Relaxed crystal structures

RhV3S4 (C2/m), relaxed in r2SCAN:
{"group": "I2/m", "cell": {"a": 5.992, "b": 3.582, "c": 11.542, "beta": 90.74}, "sites": [["Rh", "2a", 0, 0, 0], ["V", "2c", 0.5, 0.5, 0], ["V", "4i", 0.0106, 0, 0.249], ["S", "4i", 0.3392, 0, 0.3779], ["S", "4i", 0.3442, 0, 0.8703]]}

RhV4S8 (P-1), relaxed in r2SCAN:
{"group": "P-1", "cell": {"a": 6.446, "b": 6.558, "c": 6.759, "alpha": 104.55, "beta": 106.05, "gamma": 116.4}, "sites": [["Rh", "1a", 0, 0, 0], ["V", "2i", 0.2121, 0.7058, 0.4834], ["V", "2i", 0.2365, 0.7217, 0.9772], ["S", "2i", 0.2138, 0.4492, 0.1692], ["S", "2i", 0.2185, 0.4477, 0.6657], ["S", "2i", 0.2856, 0.027, 0.8274], ["S", "2i", 0.3049, 0.0186, 0.3218]]}

RhV7S14 (P-3), relaxed in r2SCAN:
{"group": "P-3", "cell": {"a": 8.814, "c": 5.658}, "sites": [["Rh", "1a", 0, 0, 0], ["V", "1b", 0, 0, 0.5], ["V", "6g", 0.4508, 0.3022, 0.4976], ["S", "6g", 0.1931, 0.2414, 0.2542], ["S", "6g", 0.4719, 0.0965, 0.2531], ["S", "2d", "1/3", "2/3", 0.2387]]}

RhTi3V4S14 (P3), relaxed in r2SCAN:
{"group": "P3", "cell": {"a": 8.933, "c": 5.711}, "sites": [["Rh", "1a", 0, 0, 0.0036], ["V", "1a", 0, 0, 0.499], ["V", "3d", 0.4457, 0.2876, 0.4992], ["Ti", "3d", 0.5687, 0.7059, 0.5051], ["S", "3d", 0.1908, 0.2358, 0.253], ["S", "3d", 0.8096, 0.7616, 0.755], ["S", "3d", 0.4796, 0.0984, 0.252], ["S", "3d", 0.5302, 0.9096, 0.7394], ["S", "1b", "1/3", "2/3", 0.2581], ["S", "1c", "2/3", "1/3", 0.7577]]}

CoTi3V4S14 (P3), relaxed in r2SCAN:
{"group": "P3", "cell": {"a": 8.897, "c": 5.77}, "sites": [["Co", "1a", 0, 0, 0.0016], ["V", "1a", 0, 0, 0.499], ["V", "3d", 0.443, 0.2885, 0.4975], ["Ti", "3d", 0.5716, 0.7131, 0.5045], ["S", "3d", 0.1911, 0.2358, 0.2558], ["S", "3d", 0.8114, 0.762, 0.7484], ["S", "3d", 0.4781, 0.098, 0.2539], ["S", "3d", 0.5282, 0.9096, 0.7407], ["S", "1b", "1/3", "2/3", 0.2582], ["S", "1c", "2/3", "1/3", 0.7513]]}

RhTi3V4S14 (P3), relaxed in r2SCAN:
{"group": "P3", "cell": {"a": 9.029, "c": 5.703}, "sites": [["V", "1a", 0, 0, 0.002], ["Rh", "1a", 0, 0, 0.499], ["V", "3d", 0.4516, 0.2926, 0.4897], ["Ti", "3d", 0.5642, 0.7006, 0.5004], ["S", "3d", 0.1906, 0.2335, 0.2583], ["S", "3d", 0.8117, 0.7617, 0.7402], ["S", "3d", 0.4768, 0.0977, 0.2445], ["S", "3d", 0.5303, 0.9092, 0.7331], ["S", "1b", "1/3", "2/3", 0.2526], ["S", "1c", "2/3", "1/3", 0.7514]]}

RhTi3V4S14 (P1), relaxed in r2SCAN:
{"group": "P1", "cell": {"a": 8.981, "b": 8.993, "c": 5.844, "alpha": 89.9, "beta": 91.09, "gamma": 120.34}, "sites": [["V", "1a", 0.43, 0.286, 0], ["Rh", "1a", 0.0078, 0.0121, 0.5007], ["V", "1a", 0.4516, 0.2953, 0.4998], ["V", "1a", 0.7201, 0.1653, 0.4943], ["V", "1a", 0.853, 0.5602, 0.4954], ["Ti", "1a", 0.6075, 0.7529, 0.4998], ["Ti", "1a", 0.2772, 0.834, 0.5018], ["Ti", "1a", 0.1386, 0.4118, 0.5065], ["S", "1a", 0.2027, 0.2435, 0.2546], ["S", "1a", 0.7738, 0.9728, 0.2564], ["S", "1a", 0.0425, 0.8093, 0.2764], ["S", "1a", 0.8285, 0.7715, 0.7348], ["S", "1a", 0.2516, 0.0564, 0.7341], ["S", "1a", 0.9528, 0.1932, 0.7417], ["S", "1a", 0.4748, 0.0982, 0.2526], ["S", "1a", 0.906, 0.3822, 0.2559], ["S", "1a", 0.6242, 0.5296, 0.2515], ["S", "1a", 0.5368, 0.9182, 0.7325], ["S", "1a", 0.0988, 0.6147, 0.7423], ["S", "1a", 0.3954, 0.4776, 0.7423], ["S", "1a", 0.3389, 0.666, 0.2697], ["S", "1a", 0.6773, 0.3407, 0.7578]]}
